Relaxed surfaces of Mg3Ni2 (P4132)

Miller indices refer to the conventional cell with roughly a = 6.8 Å. A slab's termination, or an adsorbate's site, needn't be the most stable one. Unless it was free, the lattice is the bulk crystal's, which may come from another functional.

A (210) slab (48 Mg and 32 Ni atoms), relaxed in r2SCAN:
80
Lattice="6.7384 0 0 0 15.0675 0 0 0 26.0729" pbc="T T F"
Mg 5.868 5.353 7.123
Mg 1.721 11.86 7.239
Mg 3.913 8.996 7.544
Mg 2.069 6.645 7.665
Ni 6.332 7.945 7.748
Mg 0.546 0.393 7.806
Mg 3.712 1.182 7.922
Mg 4.764 13.275 7.89
Ni 1.495 9.279 8.361
Ni 5.648 2.774 8.485
Mg 1.477 3.285 8.52
Ni 3.893 4.432 8.464
Mg 6.097 10.605 8.555
Ni 4.555 6.767 8.86
Ni 2.483 13.972 8.877
Ni 0.313 13.042 8.983
Mg 3.248 11.471 9.564
Ni 2.892 8.186 9.867
Mg 6.126 4.792 9.969
Mg 0.267 7.563 10.055
Mg 5.622 15.019 10.051
Mg 2.401 5.553 10.291
Mg 3.826 2.937 10.527
Mg 1.94 0.809 10.629
Ni 6.427 2.255 10.611
Ni 5.525 12.182 10.703
Mg 0.987 10.112 10.881
Ni 3.689 13.848 11.011
Mg 1.317 12.914 11.297
Mg 4.464 9.662 11.41
Mg 4.677 6.76 11.533
Ni 1.379 3.519 11.675
Ni 4.608 1.049 12.135
Ni 2.151 7.636 12.059
Ni 0.474 5.822 12.197
Mg 5.578 3.738 12.61
Mg 5.91 13.908 12.778
Ni 6.311 11.164 12.895
Mg 3.745 12.08 12.914
Mg 3.045 5.126 13.049
Mg 6.414 8.435 13.024
Mg 0.376 1.48 13.159
Ni 2.941 2.396 13.178
Mg 2.541 14.72 13.295
Mg 2.209 9.823 13.463
Ni 3.843 7.738 13.876
Ni 1.238 12.511 13.937
Ni 5.52 5.925 14.014
Ni 4.748 10.041 14.398
Mg 1.308 6.8 14.54
Mg 1.094 3.899 14.663
Mg 4.687 0.647 14.776
Ni 0.32 14.78 15.062
Mg 4.356 3.449 15.192
Ni 2.156 1.379 15.37
Mg 5.309 12.752 15.444
Mg 0.457 10.624 15.546
Ni 3.058 11.305 15.462
Mg 5.77 8.008 15.782
Mg 3.636 5.998 16.017
Mg 2.253 13.609 16.022
Mg 2.756 8.769 16.104
Ni 6.261 5.375 16.206
Mg 6.617 2.089 16.509
Ni 3.683 0.518 17.09
Ni 1.186 6.793 17.213
Ni 5.852 14.656 17.196
Mg 2.728 2.956 17.518
Ni 0.524 9.128 17.609
Mg 4.846 10.275 17.553
Ni 2.278 10.787 17.588
Ni 4.865 4.281 17.712
Mg 1.395 0.286 18.183
Mg 0.343 12.379 18.151
Ni 2.962 5.616 18.325
Mg 3.916 13.168 18.267
Mg 5.438 6.915 18.408
Mg 0.543 4.564 18.528
Mg 5.09 1.7 18.833
Mg 2.498 8.207 18.95

A (110) slab (36 Mg and 24 Ni atoms), relaxed in r2SCAN:
60
Lattice="6.7384 0 0 0 9.5295 0 0 0 28.6142" pbc="T T F"
Mg 1.747 9.028 7.227
Mg 4.227 3.545 7.671
Mg 4.85 0.503 7.956
Mg 3.601 6.581 7.973
Ni 2.274 1.719 8.591
Ni 6.255 5.35 8.652
Mg 6.531 2.644 8.974
Mg 1.976 4.463 9.031
Ni 1.237 7.145 9.123
Ni 0.463 0.065 9.237
Mg 5.499 7.588 9.728
Mg 3.022 9.11 9.855
Ni 3.89 2.37 10.119
Ni 4.563 4.798 10.093
Ni 2.96 6.521 10.748
Ni 5.455 0.635 10.769
Mg 1.384 1.547 11.15
Mg 0.363 5.629 11.128
Mg 0.855 8.341 11.52
Mg 5.901 3.108 11.822
Mg 2.572 4.054 11.846
Mg 4.255 8.33 12.357
Mg 3.736 1.555 12.802
Mg 4.744 5.595 12.781
Ni 6.31 0.634 13.122
Ni 2.164 6.517 13.133
Ni 1.275 2.398 13.721
Ni 0.472 4.758 13.716
Mg 6.405 7.531 13.998
Mg 2.087 9.137 13.996
Mg 5.456 2.775 14.618
Mg 3.036 4.381 14.616
Ni 3.842 7.154 14.898
Ni 4.644 9.514 14.893
Ni 2.941 1.748 15.492
Ni 5.533 5.395 15.482
Mg 0.367 0.827 15.813
Mg 1.375 6.317 15.834
Mg 0.886 3.581 16.257
Mg 5.941 7.858 16.768
Mg 2.532 8.803 16.792
Mg 4.225 3.571 17.094
Mg 4.754 0.836 17.465
Mg 3.732 6.283 17.486
Ni 2.086 1.748 17.845
Ni 6.33 5.391 17.866
Ni 0.521 0.013 18.496
Ni 1.194 7.114 18.521
Mg 6.391 2.802 18.759
Mg 2.13 4.324 18.886
Ni 3.832 2.318 19.378
Ni 4.607 4.767 19.491
Mg 5.345 7.449 19.584
Mg 3.162 9.267 19.64
Ni 5.643 0.664 20.024
Ni 2.885 6.562 19.962
Mg 0.232 5.331 20.641
Mg 1.481 1.88 20.658
Mg 0.857 8.367 20.943
Mg 5.116 2.884 21.387

A (100) slab (24 Mg and 16 Ni atoms), relaxed in r2SCAN with the first 15 atoms held:
40
Lattice="6.7384 0 0 0 6.7384 0 0 0 27.6858" pbc="T T F"
Ni 4.606 4.606 11.319
Mg 0.337 5.896 11.43
Mg 6.402 2.527 12.103
Ni 2.132 1.237 12.214
Mg 4.717 0.337 12.609
Ni 3.817 2.922 13.003
Mg 2.527 5.39 13.114
Mg 5.896 4.717 13.787
Ni 0.448 0.448 13.898
Mg 1.348 3.033 14.293
Ni 5.501 2.132 14.688
Mg 3.033 0.842 14.799
Mg 3.706 4.211 15.472
Ni 1.237 5.501 15.583
Mg 5.39 6.402 15.978
Mg 0.698 3.424 7.521
Ni 0.452 0.566 7.557
Mg 3.07 0.708 7.81
Ni 5.49 1.967 8.355
Mg 3.687 4.052 8.45
Ni 1.316 5.537 8.928
Mg 5.443 6.219 9.153
Mg 0.992 1.388 9.759
Ni 6.261 3.788 9.766
Mg 4.125 1.945 10.429
Ni 2.972 6.249 10.525
Mg 2.058 3.754 10.901
Ni 6.308 3.883 16.382
Mg 0.774 1.419 16.46
Mg 4.291 1.994 17.095
Ni 2.867 6.365 17.141
Mg 2.054 3.943 17.793
Ni 4.693 4.654 18.08
Mg 0.274 6.097 18.505
Ni 2.02 1.453 18.627
Mg 6.397 2.551 18.942
Mg 4.003 0.13 19.428
Ni 3.846 2.809 19.358
Mg 5.105 4.397 20.739
Mg 1.96 2.585 20.891

A (111) slab (36 Mg and 24 Ni atoms), relaxed in r2SCAN with the first 20 atoms held:
60
Lattice="9.5295 0 0 4.7647 8.2528 0 0 0 25.4073" pbc="T T F"
Mg 1.667 0 11.05
Mg 8.696 1.444 11.05
Mg 3.931 6.809 11.05
Mg 5.956 1.65 11.634
Mg 3.216 2.27 11.634
Mg 5.122 4.333 11.634
Ni 7.78 3.761 12.251
Ni 11.912 4.857 12.251
Ni 8.897 7.887 12.251
Ni 9.529 5.502 12.707
Mg 10.245 2.751 12.996
Mg 6.79 6.258 12.996
Mg 11.554 7.497 12.996
Ni 0 0 13.285
Ni 2.382 0.645 13.74
Ni 7.78 1.741 13.74
Ni 4.132 5.867 13.74
Mg 5.122 1.169 14.357
Mg 3.216 3.232 14.357
Mg 5.956 3.852 14.357
Mg 3.962 1.241 7.25
Mg 6.474 2.811 7.25
Mg 3.858 4.201 7.25
Mg 10.642 4.297 7.672
Mg 7.93 5.14 7.672
Mg 10.016 7.068 7.672
Ni 8.862 2.506 8.588
Ni 12.458 6.421 8.588
Ni 7.269 7.578 8.588
Ni 0 0 8.998
Mg 6.943 0.69 8.952
Mg 1.891 1.895 8.952
Mg 5.46 5.667 8.952
Ni 4.765 2.751 9.432
Ni 4.165 0.405 9.867
Ni 7.097 3.404 9.867
Ni 3.033 4.444 9.867
Mg 9.973 3.929 10.487
Mg 7.945 5.904 10.487
Mg 10.67 6.673 10.487
Mg 8.626 4.109 14.915
Mg 11.188 5.415 14.915
Mg 8.775 6.981 14.915
Mg 10.055 1.609 15.525
Mg 5.895 6.993 15.525
Mg 12.638 7.903 15.525
Ni 3.067 0.98 16.051
Ni 7.147 2.166 16.051
Ni 4.08 5.107 16.051
Ni 4.765 2.751 16.368
Ni 9.529 5.502 17.011
Ni 9.172 3.17 17.249
Ni 11.727 6.358 17.249
Ni 7.689 6.977 17.249
Mg 5.197 0.136 17.318
Mg 2.284 3.684 17.318
Mg 6.813 4.433 17.318
Mg 1.633 0.788 18.157
Mg 8.031 1.02 18.157
Mg 4.631 6.445 18.157

A (310) slab (60 Mg and 40 Ni atoms), relaxed in r2SCAN:
100
Lattice="6.7384 0 0 0 21.3086 0 0 0 25.0412" pbc="T T F"
Mg 2.003 21.167 7.028
Ni 4.851 18.318 7.468
Mg 5.836 10.748 7.551
Mg 0.415 5.997 7.84
Mg 6.334 15.846 7.769
Mg 5.385 20.978 7.783
Mg 3.821 14.003 8.149
Mg 2.662 16.765 8.163
Mg 2.023 11.795 8.316
Mg 0.531 18.635 8.268
Ni 0.736 1.802 8.36
Ni 5.5 8.071 8.444
Ni 6.382 13.168 8.443
Mg 3.91 5.788 8.471
Ni 3.073 19.4 8.486
Mg 1.53 8.565 8.606
Mg 3.492 1.922 8.674
Ni 1.849 3.918 8.742
Ni 3.884 9.783 8.854
Mg 5.999 3.858 9.289
Ni 1.407 14.518 9.346
Ni 4.625 11.931 9.532
Mg 4.898 17.737 9.819
Mg 1.096 21.026 9.767
Ni 5.713 1.409 9.988
Ni 6.24 6.905 10.337
Mg 6.167 9.654 10.288
Mg 5.521 14.66 10.3
Ni 0.614 16.71 10.346
Ni 3.673 3.773 10.468
Mg 1.808 5.696 10.54
Mg 3.721 7.879 10.518
Ni 2.193 18.6 10.528
Mg 4.239 20.552 10.458
Ni 2.98 13.216 10.72
Mg 1.402 2.352 10.766
Mg 2.436 10.452 10.828
Mg 0.397 12.336 10.765
Mg 3.073 16.012 10.999
Ni 4.637 5.652 11.602
Mg 6.456 19.217 11.618
Ni 1.279 8.151 11.72
Mg 3.816 1.55 12.023
Ni 6.38 0.57 12.116
Mg 5.938 3.395 12.157
Mg 4.76 11.422 12.152
Mg 0.944 14.652 12.166
Ni 5.582 16.556 12.154
Ni 3.88 18.397 12.322
Mg 2.153 20.587 12.416
Mg 5.522 8.18 12.626
Ni 0.511 10.369 12.719
Mg 2.569 4.063 12.884
Ni 3.011 6.888 12.926
Ni 2.213 12.211 12.887
Mg 4.313 14.114 12.875
Mg 1.391 17.345 12.889
Mg 0.446 5.908 13.018
Ni 4.648 20.615 13.322
Ni 1.268 1.806 13.439
Mg 3.087 9.55 13.423
Mg 6.442 12.754 14.042
Mg 5.805 18.314 14.213
Mg 4.771 5.106 14.275
Ni 6.349 15.551 14.322
Mg 3.767 16.431 14.276
Mg 5.177 1.762 14.501
Ni 5.562 10.167 14.513
Mg 0.352 20.887 14.523
Ni 0.304 3.685 14.573
Mg 0.87 8.215 14.583
Ni 2.871 0.553 14.704
Ni 3.983 12.057 14.695
Mg 2.151 14.106 14.741
Mg 2.798 19.113 14.753
Ni 2.343 6.05 15.053
Mg 1.529 11.03 15.222
Mg 4.465 7.741 15.274
Ni 1.255 16.835 15.51
Ni 4.776 14.249 15.695
Mg 2.63 3.6 15.752
Ni 0.514 18.983 16.188
Ni 5.218 3.54 16.299
Mg 0.123 5.536 16.367
Mg 4.9 20.202 16.435
Mg 0.541 1.67 16.57
Ni 6.442 9.366 16.556
Ni 3.013 15.598 16.599
Ni 2.131 20.695 16.598
Ni 4.105 5.656 16.681
Mg 5.392 16.972 16.725
Mg 3.901 10.132 16.774
Mg 6.031 12.002 16.878
Mg 0.452 14.763 16.892
Mg 3.784 1.461 17.202
Mg 2.015 7.788 17.258
Mg 2.965 12.921 17.272
Mg 2.467 18.019 17.49
Ni 1.482 10.449 17.573
Mg 5.372 7.599 18.013

A (211) slab (48 Mg and 32 Ni atoms), relaxed in r2SCAN:
80
Lattice="9.5295 0 0 0 11.6712 0 0 0 25.1869" pbc="T T F"
Mg 7.379 3.398 6.999
Mg 7.942 9.771 7.188
Mg 1.09 10.931 7.478
Ni 8.898 1.349 7.755
Mg 5.088 7.706 7.752
Mg 0.538 6.442 8.012
Mg 4.132 10.457 8.032
Ni 0.062 3.643 8.134
Mg 6.491 0.604 8.368
Ni 7.656 7.521 8.501
Ni 2.287 4.074 8.736
Ni 2.298 8.653 8.668
Mg 3.769 1.741 8.781
Ni 7.82 5.172 8.912
Mg 5.218 4.394 8.967
Ni 9.528 8.987 9.138
Ni 8.859 11.372 9.466
Mg 1.148 1.833 9.585
Mg 6.623 9.66 9.613
Mg 3.115 6.328 9.667
Mg 7.896 2.541 9.771
Mg 2.137 10.847 10.039
Mg 5.91 6.859 10.315
Ni 4.106 8.911 10.265
Mg 0.373 4.44 10.481
Ni 4.777 11.438 10.55
Mg 8.773 6.912 10.726
Ni 3.029 3.643 10.872
Mg 5.383 2.465 11.12
Ni 7.14 0.205 11.182
Ni 7.169 4.658 11.242
Mg 1.692 8.296 11.281
Ni 2.975 1.238 11.611
Mg 8.661 9.624 11.656
Ni 4.771 5.081 11.905
Mg 0.383 0.432 12.011
Mg 2.156 5.725 12.314
Ni 4.183 7.497 12.28
Mg 5.932 9.635 12.334
Mg 7.961 2.373 12.631
Mg 3.196 10.271 12.556
Mg 1.167 3.008 12.853
Ni 8.948 5.147 12.907
Mg 6.921 6.919 12.873
Mg 5.148 0.541 13.176
Ni 0.006 7.562 13.282
Mg 3.896 3.02 13.531
Ni 7.74 11.405 13.576
Mg 6.456 4.348 13.906
Ni 2.405 7.986 13.945
Ni 2.375 0.767 14.005
Mg 0.618 10.179 14.067
Ni 7.794 9 14.315
Mg 4.008 5.732 14.461
Ni 0.012 1.205 14.637
Mg 5.138 8.204 14.706
Ni 8.871 3.733 14.922
Mg 1.145 5.785 14.872
Mg 6.901 1.797 15.148
Mg 3.131 10.103 15.416
Mg 7.88 6.316 15.52
Mg 1.859 2.984 15.574
Mg 5.913 10.81 15.602
Ni 4.094 1.272 15.721
Ni 4.763 3.657 16.049
Mg 0.453 8.25 16.22
Ni 3.055 7.472 16.275
Mg 8.534 10.903 16.405
Ni 7.063 3.991 16.519
Ni 7.052 8.57 16.451
Ni 2.891 5.123 16.686
Mg 1.726 0.369 16.819
Ni 4.826 9 17.053
Mg 8.897 2.187 17.155
Mg 5.303 6.202 17.174
Mg 0.324 4.938 17.435
Ni 4.133 11.295 17.431
Mg 5.855 1.712 17.709
Mg 3.177 2.873 17.998
Mg 2.614 9.246 18.188

A (221) slab (60 Mg and 40 Ni atoms), relaxed in r2SCAN with the first 32 atoms held:
100
Lattice="9.5295 0 0 4.7647 14.2942 0 0 0 25.419" pbc="T T F"
Ni 4.765 0.583 10.626
Mg 5.956 10.879 10.642
Mg 2.025 1.389 10.698
Ni 2.382 4.132 10.696
Ni 7.78 13.078 10.661
Mg 8.696 7.743 10.922
Mg 5.122 4.804 11.147
Ni 8.897 1.216 11.521
Mg 10.245 12.309 11.652
Ni 4.132 9.108 11.784
Mg 9.887 5.519 12.158
Mg 3.931 2.581 12.382
Ni 7.147 6.192 12.609
Mg 6.79 8.934 12.607
Ni 7.78 11.54 12.644
Mg 7.981 3.534 12.719
Ni 9.529 9.74 12.679
Mg 5.956 13.738 12.663
Mg 6.432 1.191 12.775
Mg 12.745 13.143 12.831
Mg 1.191 2.938 12.888
Ni 3.015 5.137 12.907
Ni 4.765 6.936 12.872
Mg 11.554 7.742 12.944
Ni 11.912 10.485 12.942
Mg 8.696 14.096 13.168
Mg 5.122 11.157 13.393
Ni 8.897 7.569 13.767
Mg 5.48 4.368 13.898
Ni 8.897 1.166 14.03
Mg 9.887 11.872 14.404
Mg 3.931 8.934 14.628
Mg 5.411 13.051 6.95
Mg 4.658 7.576 7.523
Mg 11.795 10.353 7.737
Ni 9.094 10.675 7.869
Mg 8.498 4.07 8.015
Mg 6.89 9.398 8.049
Mg 5.825 1.311 8.069
Mg 3.131 5.214 8.201
Mg 3.046 0.198 8.339
Mg 1.666 2.87 8.339
Mg 5.883 4.793 8.364
Ni 4.775 11.188 8.447
Ni 12.696 13.017 8.379
Ni 11.789 7.777 8.499
Mg 8.778 1.218 8.57
Ni 7.72 6.829 8.62
Ni 9.519 8.52 8.57
Ni 7.211 11.966 8.576
Mg 10.106 12.768 8.802
Mg 10.135 5.928 9.237
Ni 4.049 9.177 9.392
Ni 4.102 2.79 9.501
Mg 5.217 13.434 9.873
Mg 6.84 2.606 10.289
Mg 5.896 7.483 10.311
Mg 8.632 10.515 10.263
Ni 7.736 5.218 10.417
Ni 11.922 14.148 10.35
Ni 9.528 3.381 10.455
Mg 11.155 9.226 10.536
Mg 12.737 11.488 10.487
Mg 3.129 6.742 10.648
Ni 7.13 12.533 14.837
Mg 2.049 0.983 14.888
Ni 3.037 3.578 14.86
Mg 10.715 5.909 14.898
Mg 7.902 9.926 14.901
Ni 4.758 1.771 14.952
Mg 8.004 5.196 15.049
Mg 6.411 7.451 15.017
Ni 12.502 11.471 15.129
Ni 4.758 13.299 15.091
Ni 7.149 2.527 15.198
Mg 10.66 9.205 15.244
Mg 3.878 6.177 15.25
Mg 11.599 14.074 15.26
Mg 10.033 3.276 15.721
Ni 8.878 13.852 16.035
Ni 8.854 7.459 16.213
Mg 5.382 10.76 16.306
Mg 5.318 3.909 16.737
Mg 8.782 1.18 16.94
Ni 2.469 4.8 16.872
Ni 12.5 9.878 16.928
Ni 4.781 8.185 16.973
Ni 7.885 3.714 17.1
Ni 9.611 5.403 17.1
Ni 7.049 8.906 17.05
Mg 10.654 11.89 17.189
Mg 6.441 13.798 17.208
Mg 2.963 2.258 17.251
Mg 7.909 11.458 17.343
Mg 5.781 1.07 17.47
Mg 11.691 7.341 17.477
Mg 13.267 12.621 17.534
Ni 4.348 6.035 17.642
Mg 7.03 6.335 17.789
Mg 9.431 9.112 18.054

A (321) slab (72 Mg and 48 Ni atoms), relaxed in r2SCAN with the first 46 atoms held:
120
Lattice="11.6712 0 0 3.8904 14.5565 0 0 0 25.0359" pbc="T T F"
Mg 13.519 13.465 10.627
Mg 14.103 9.332 10.672
Mg 4.377 12.243 10.671
Mg 2.431 2.157 10.762
Mg 9.628 10.528 10.762
Ni 3.632 4.646 10.869
Mg 4.377 7.33 10.987
Mg 6.906 11.255 11.392
Ni 5.121 2.738 11.53
Mg 8.267 5.901 11.482
Mg 6.906 8.448 11.482
Ni 1.231 4.508 11.586
Mg 6.322 13.985 11.707
Mg 9.628 1.482 11.753
Ni 9.012 13.03 11.826
Ni 7.522 3.29 12.008
Mg 6.906 0.572 12.068
Ni 11.413 12.339 12.065
Ni 4.666 9.878 12.248
Ni 11.869 9.878 12.248
Mg 9.628 8.266 12.428
Mg 10.212 4.133 12.473
Mg 12.157 7.044 12.472
Mg 5.738 5.329 12.563
Mg 14.103 11.515 12.563
Ni 15.303 14.004 12.67
Mg 12.157 2.131 12.788
Mg 3.015 6.057 13.193
Mg 4.377 0.702 13.283
Mg 3.015 3.249 13.283
Ni 5.121 12.095 13.331
Ni 12.902 13.866 13.387
Mg 2.431 8.786 13.508
Ni 5.121 7.831 13.627
Mg 9.628 10.839 13.554
Ni 7.522 12.648 13.809
Ni 7.522 7.14 13.866
Mg 6.906 9.93 13.869
Ni 7.978 4.679 14.049
Ni 12.446 4.679 14.049
Mg 5.738 3.067 14.228
Mg 8.267 1.845 14.273
Mg 10.212 13.491 14.274
Mg 1.848 0.13 14.364
Mg 10.212 6.316 14.364
Ni 11.413 8.805 14.471
Mg 2.368 6.904 7.045
Mg 10.764 12.761 6.999
Mg 7.685 3.406 7.496
Ni 7.513 0.545 7.756
Mg 10.922 7.088 7.839
Mg 10.523 4.071 7.916
Mg 9.825 9.728 8.032
Mg 14.519 10.954 8.03
Mg 0.66 1.635 8.071
Mg 5.753 11.366 8.115
Ni 12.989 13.334 8.21
Ni 5.293 0.2 8.278
Ni 12.881 8.798 8.437
Mg 6.386 7.602 8.541
Mg 4.328 2.704 8.586
Ni 3.675 13.59 8.618
Ni 3.626 8.282 8.709
Mg 9.682 1.278 8.823
Mg 1.762 4.247 8.774
Ni 8.637 5.727 8.819
Ni 3.978 5.85 8.84
Mg 6.482 14.375 8.777
Mg 8.397 12.34 8.937
Ni 7.537 9.85 9.344
Mg 12.128 11.056 9.583
Mg 6.198 4.777 9.744
Ni 8.976 7.888 9.744
Mg 6.887 1.951 9.752
Mg 10.783 13.558 9.789
Mg 1.814 6.718 9.943
Ni 5.125 9.668 9.887
Ni 8.928 3.69 10.055
Ni 11.337 8.467 10.218
Ni 11.405 2.963 10.268
Mg 10.827 5.695 10.252
Ni 0.235 0.483 10.475
Ni 4.641 0.499 10.5
Mg 12.178 11.395 14.534
Mg 10.78 0.875 14.929
Mg 4.355 10.061 14.994
Mg 14.748 12.675 15.043
Ni 12.927 6.851 15.118
Ni 8.998 8.685 15.074
Mg 5.79 5.818 15.236
Ni 1.242 2.66 15.426
Mg 10.134 3.678 15.463
Ni 3.671 2.002 15.628
Ni 3.704 7.447 15.554
Mg 2.993 4.81 15.708
Ni 7.946 14.059 15.763
Ni 12.471 14.072 15.758
Ni 7.493 3.521 16.094
Mg 8.341 11.252 16.198
Mg 5.74 12.332 16.154
Mg 13.46 9.345 16.292
Mg 6.437 8.49 16.393
Mg 6.087 1.295 16.554
Ni 5.216 3.771 16.629
Mg 8.296 6.048 16.636
Ni 9.01 1.678 16.665
Ni 12.94 11.94 16.83
Mg 11.016 7.381 16.886
Mg 10.865 10.218 16.951
Ni 11.356 2.001 17.083
Ni 3.468 11.174 17.091
Mg 1.918 0.653 17.154
Mg 12.135 4.559 17.186
Ni 8.843 8.673 17.271
Ni 4.046 8.85 17.339
Mg 10.642 13.102 17.263
Mg 14.332 14.056 17.643
Mg 2.229 6.922 17.747
Mg 5.004 6.113 17.891
Mg 3.171 3.207 17.982
